Relaxed structures: Pmn21 Cu2HgSiSe4(010) on P-3m1 SrMg2As2(10-11)

2 cells of Cu2HgSiSe4(010) on 3 of SrMg2As2(10-11), with [10-1] along [1-10-1]; the film is strained by +3.9% and +0.4% in the plane and −2.1% along its normal. The learned potential PET-MAD placed the film on the substrate, for up to three pairs of terminations. DFT then relaxed up to 6 Å on each side of the interface, with the rest of the substrate held and the rest of the film rigid, and the same atoms of each slab alone.

The interface (36 As, 32 Cu, 16 Hg, 36 Mg, 64 Se, 16 Si and 18 Sr atoms), relaxed in r2SCAN+rVV10:
218
Lattice="-6.603 -8.3142 0 6.603 -8.3142 0 0 0 60.48" pbc="T T F"
Mg -2.203 -12.337 7.798
Mg 2.199 -12.337 7.798
Mg -0.002 -4.022 7.798
As -4.403 -11.034 8.21
As -0.001 -11.034 8.21
As 4.401 -11.034 8.21
Sr -2.203 -8.696 8.477
Sr 2.199 -8.696 8.477
Sr -0.002 -0.382 8.477
As -4.404 -6.454 8.71
As -0.002 -6.454 8.71
As 4.4 -6.454 8.71
Mg -0.001 -13.527 9.548
Mg -2.202 -5.213 9.548
Mg 2.2 -5.213 9.548
Mg -4.402 -10.618 10.856
Mg -0.001 -10.618 10.856
Mg 4.401 -10.618 10.856
As -2.203 -9.298 11.603
As 2.199 -9.298 11.603
As -0.002 -0.984 11.603
Sr -4.404 -6.987 11.877
Sr -0.002 -6.987 11.877
Sr 4.4 -6.987 11.877
As -0.001 -13.004 12.146
As -2.202 -4.689 12.146
As 2.2 -4.689 12.146
Mg -2.201 -11.701 12.867
Mg 2.201 -11.701 12.867
Mg 0 -3.387 12.867
Mg -2.201 -8.849 14.255
Mg 2.201 -8.849 14.255
Mg 0 -0.535 14.255
As -4.402 -7.549 15.014
As 0 -7.549 15.014
As 4.402 -7.549 15.014
Sr 0 -13.558 15.255
Sr -2.201 -5.244 15.255
Sr 2.201 -5.244 15.255
As -2.201 -11.253 15.495
As 2.201 -11.253 15.495
As 0 -2.938 15.495
Mg -4.402 -9.953 16.255
Mg 0 -9.953 16.255
Mg 4.402 -9.953 16.255
Mg -4.402 -7.101 17.643
Mg 0 -7.101 17.643
Mg 4.402 -7.101 17.643
As 0 -14.116 18.402
As -2.201 -5.801 18.402
As 2.201 -5.801 18.402
Sr -2.201 -11.81 18.643
Sr 2.201 -11.81 18.643
Sr 0 -3.496 18.643
As -4.402 -9.505 18.883
As 0 -9.505 18.883
As 4.402 -9.505 18.883
Mg 0 -16.52 19.643
Mg -2.201 -8.205 19.643
Mg 2.201 -8.205 19.643
Mg 0 -13.667 21.031
Mg -2.201 -5.353 21.031
Mg 2.201 -5.353 21.031
As -2.202 -12.353 21.732
As 2.191 -12.346 21.755
As 0 -4.087 21.816
Sr -4.418 -10.049 22.012
Sr -0.004 -10.048 22.01
Sr 4.406 -10.05 22.021
As 0.001 -16.064 22.285
As 2.193 -7.756 22.308
As -2.199 -7.737 22.287
Mg -4.426 -6.424 23.038
Mg 4.408 -6.446 23.013
Mg 0.013 -6.461 23.104
Mg -2.253 -11.871 24.325
Mg 2.255 -11.872 24.363
Mg 0.008 -3.5 24.406
As -4.423 -10.555 25.113
As -0.021 -10.587 25.149
As 4.42 -10.559 25.108
Sr -2.289 -8.29 25.366
Sr 2.266 -8.311 25.51
Sr -0.007 -0.019 25.51
As 4.392 -5.95 25.605
As -4.388 -5.952 25.663
As 0.043 -5.987 25.911
Mg -0.003 -13.068 26.139
Mg -2.245 -4.55 26.347
Mg 2.331 -4.502 26.414
Cu -0.572 -10.659 27.415
Cu -0.172 -7.39 27.888
Se 4.03 -8.194 28.28
Se -2.533 -11.835 28.442
Se -2.508 -8.087 28.45
Se 0.893 -1.575 28.746
Se -2.707 -3.657 28.829
Se 0.778 -9.53 29.073
Cu 6.243 -7.972 29.178
Cu -0.399 -3.443 29.239
Si -3.431 -9.973 29.356
Si 3.043 -9.935 29.435
Se 0.284 -14.042 29.511
Se 0.376 -5.654 29.57
Hg 3.016 -6.14 29.65
Hg -3.768 -6.191 29.806
Hg -0.326 -1.543 31.395
Hg -0.37 -9.889 31.482
Se -3.062 -9.858 31.635
Si -0.292 -14.005 31.744
Se 3.554 -9.8 31.678
Si -0.284 -5.703 31.779
Se -2.568 -5.666 32.139
Se 4.02 -5.653 32.062
Cu -3.652 -11.909 32.715
Cu 2.964 -11.88 32.707
Cu -3.642 -7.764 32.681
Cu 2.954 -7.724 32.702
Se 0.556 -15.871 32.802
Se 0.559 -12.141 32.804
Se 0.556 -7.556 32.802
Se 0.559 -3.827 32.804
Se -2.744 -11.713 34.956
Se 3.859 -11.713 34.956
Se -2.745 -7.982 34.957
Se 3.858 -7.982 34.957
Cu -0.341 -16.075 35.053
Cu -0.337 -11.934 35.057
Cu -0.341 -7.761 35.053
Cu -0.337 -3.619 35.057
Se 0.69 -9.847 35.749
Se 0.69 -1.532 35.749
Si -3.611 -9.848 36.01
Si 2.992 -9.848 36.01
Se 0.247 -14.005 36.14
Se 0.247 -5.691 36.14
Hg -3.684 -5.69 36.174
Hg 2.919 -5.69 36.174
Hg -0.383 -9.851 38.211
Se -3.054 -9.848 38.246
Se 3.549 -9.848 38.246
Hg -0.383 -1.537 38.211
Si -0.309 -14.005 38.376
Si -0.309 -5.691 38.376
Se -2.611 -5.69 38.636
Se 3.992 -5.69 38.636
Cu -3.641 -11.921 39.331
Cu 2.962 -11.921 39.331
Cu -3.641 -7.773 39.329
Cu 2.962 -7.773 39.329
Se 0.556 -15.871 39.428
Se 0.559 -12.141 39.431
Se 0.556 -7.556 39.428
Se 0.559 -3.827 39.431
Se -2.744 -11.713 41.582
Se 3.859 -11.713 41.582
Se -2.745 -7.982 41.583
Se 3.858 -7.982 41.583
Cu -0.341 -16.075 41.679
Cu -0.337 -11.934 41.683
Cu -0.341 -7.761 41.679
Cu -0.337 -3.619 41.683
Se 0.69 -9.847 42.376
Se 0.69 -1.532 42.376
Si -3.611 -9.848 42.636
Si 2.992 -9.848 42.636
Se 0.247 -14.005 42.767
Hg -3.684 -5.69 42.8
Se 0.247 -5.691 42.767
Hg 2.919 -5.69 42.8
Hg -0.383 -9.851 44.837
Hg -0.383 -1.537 44.837
Se -3.054 -9.848 44.872
Se 3.549 -9.848 44.872
Si -0.309 -14.005 45.002
Si -0.309 -5.691 45.002
Se -2.611 -5.69 45.262
Se 3.992 -5.69 45.262
Cu -3.641 -11.921 45.958
Cu 2.962 -11.921 45.958
Cu -3.641 -7.773 45.956
Cu 2.962 -7.773 45.956
Se 0.556 -15.871 46.055
Se 0.559 -12.141 46.057
Se 0.556 -7.556 46.055
Se 0.559 -3.827 46.057
Se -2.744 -11.713 48.209
Se 3.859 -11.713 48.209
Se -2.745 -7.982 48.21
Se 3.858 -7.982 48.21
Cu -0.341 -16.075 48.306
Cu -0.337 -11.934 48.309
Cu -0.341 -7.761 48.306
Cu -0.337 -3.619 48.309
Se 0.689 -9.847 48.974
Se 0.689 -1.532 48.974
Si -3.621 -9.848 49.234
Si 2.982 -9.848 49.234
Se 0.237 -14.003 49.369
Se 0.237 -5.689 49.369
Hg -3.69 -5.696 49.517
Hg 2.913 -5.696 49.517
Se -3.007 -9.85 51.448
Se 3.596 -9.85 51.448
Hg -0.286 -9.844 51.507
Hg -0.286 -1.529 51.507
Si -0.276 -14 51.628
Si -0.276 -5.685 51.628
Cu 2.743 -12.03 51.91
Cu -3.86 -7.671 51.908
Cu 2.743 -7.671 51.908
Cu 2.743 -3.716 51.91
Se -2.567 -5.693 52.038
Se 4.036 -5.693 52.038
Se 0.548 -15.852 52.698
Se 0.546 -12.152 52.704
Se 0.548 -7.538 52.698
Se 0.546 -3.838 52.704

The strained slab of Pmn21 Cu2HgSiSe4(010) alone (32 Cu, 16 Hg, 64 Se and 16 Si atoms), relaxed in r2SCAN+rVV10:
128
Lattice="-6.603 -8.3142 0 6.603 -8.3142 0 0 0 38.4" pbc="T T F"
Se -2.746 -11.685 7.011
Se 3.857 -11.685 7.011
Se -2.747 -7.98 7.012
Se 3.855 -7.98 7.012
Se 0.738 -9.834 7.663
Se 0.738 -1.519 7.663
Cu -0.542 -11.804 7.793
Cu -0.542 -7.865 7.791
Cu 6.06 -7.865 7.791
Cu -0.542 -3.49 7.793
Si -3.564 -9.833 8.086
Si 3.039 -9.833 8.087
Se 0.307 -13.992 8.233
Hg -3.567 -5.674 8.214
Se 0.307 -5.677 8.233
Hg 3.035 -5.674 8.214
Hg -0.386 -9.84 10.181
Hg -0.386 -1.526 10.181
Se -3.067 -9.833 10.342
Se 3.536 -9.833 10.342
Si -0.306 -13.992 10.455
Si -0.306 -5.678 10.455
Se -2.601 -5.677 10.728
Se 4.002 -5.677 10.728
Cu -3.638 -11.916 11.395
Cu 2.965 -11.916 11.395
Cu -3.64 -7.751 11.397
Cu 2.963 -7.75 11.397
Se 0.559 -15.858 11.491
Se 0.562 -12.128 11.493
Se 0.559 -7.544 11.491
Se 0.562 -3.814 11.493
Se -2.741 -11.701 13.645
Se 3.862 -11.701 13.645
Se -2.742 -7.969 13.646
Se 3.861 -7.969 13.646
Cu -0.338 -16.063 13.742
Cu -0.334 -11.921 13.745
Cu -0.338 -7.749 13.742
Cu -0.334 -3.607 13.745
Se 0.693 -9.834 14.438
Se 0.693 -1.52 14.438
Si -3.608 -9.835 14.699
Si 2.995 -9.835 14.699
Se 0.251 -13.993 14.829
Se 0.251 -5.679 14.829
Hg -3.681 -5.678 14.863
Hg 2.922 -5.678 14.863
Se -3.051 -9.835 16.934
Hg -0.379 -9.839 16.899
Se 3.552 -9.835 16.934
Hg -0.379 -1.524 16.899
Si -0.306 -13.992 17.065
Si -0.306 -5.678 17.065
Se -2.608 -5.677 17.324
Se 3.995 -5.677 17.324
Cu -3.638 -11.908 18.02
Cu 2.965 -11.908 18.02
Cu -3.638 -7.761 18.018
Cu 2.966 -7.761 18.018
Se 0.559 -15.858 18.117
Se 0.562 -12.128 18.119
Se 0.559 -7.544 18.117
Se 0.562 -3.814 18.119
Se -2.741 -11.701 20.271
Se 3.862 -11.701 20.271
Se -2.742 -7.969 20.272
Se 3.861 -7.969 20.272
Cu -0.338 -16.063 20.368
Cu -0.334 -11.921 20.372
Cu -0.338 -7.749 20.368
Cu -0.334 -3.607 20.372
Se 0.693 -9.834 21.064
Se 0.693 -1.52 21.064
Si -3.608 -9.835 21.325
Si 2.995 -9.835 21.325
Se 0.251 -13.993 21.455
Hg -3.681 -5.678 21.489
Se 0.251 -5.679 21.455
Hg 2.922 -5.678 21.489
Hg -0.379 -9.839 23.526
Hg -0.379 -1.524 23.526
Se -3.051 -9.835 23.561
Se 3.552 -9.835 23.561
Si -0.306 -13.992 23.691
Si -0.306 -5.678 23.691
Se -2.608 -5.677 23.951
Se 3.995 -5.677 23.951
Cu -3.638 -11.908 24.646
Cu 2.965 -11.908 24.646
Cu -3.638 -7.761 24.645
Cu 2.966 -7.761 24.645
Se 0.559 -15.858 24.744
Se 0.562 -12.128 24.746
Se 0.559 -7.544 24.744
Se 0.562 -3.814 24.746
Se -2.741 -11.701 26.897
Se 3.862 -11.701 26.897
Se -2.742 -7.969 26.898
Se 3.861 -7.969 26.898
Cu -0.338 -16.063 26.994
Cu -0.334 -11.921 26.998
Cu -0.338 -7.749 26.994
Cu -0.334 -3.607 26.998
Se 0.692 -9.834 27.662
Se 0.692 -1.52 27.662
Si -3.618 -9.836 27.922
Si 2.985 -9.836 27.922
Se 0.24 -13.991 28.058
Se 0.24 -5.677 28.058
Hg -3.687 -5.684 28.206
Hg 2.916 -5.684 28.206
Se -3.003 -9.837 30.137
Se 3.599 -9.837 30.137
Hg -0.282 -9.831 30.196
Hg -0.282 -1.517 30.196
Si -0.273 -13.987 30.316
Si -0.273 -5.673 30.316
Cu 2.746 -12.018 30.599
Cu -3.857 -7.658 30.597
Cu 2.746 -7.658 30.597
Cu 2.746 -3.704 30.599
Se -2.564 -5.681 30.726
Se 4.039 -5.681 30.726
Se 0.551 -15.839 31.386
Se 0.549 -12.139 31.393
Se 0.551 -7.525 31.386
Se 0.549 -3.825 31.393
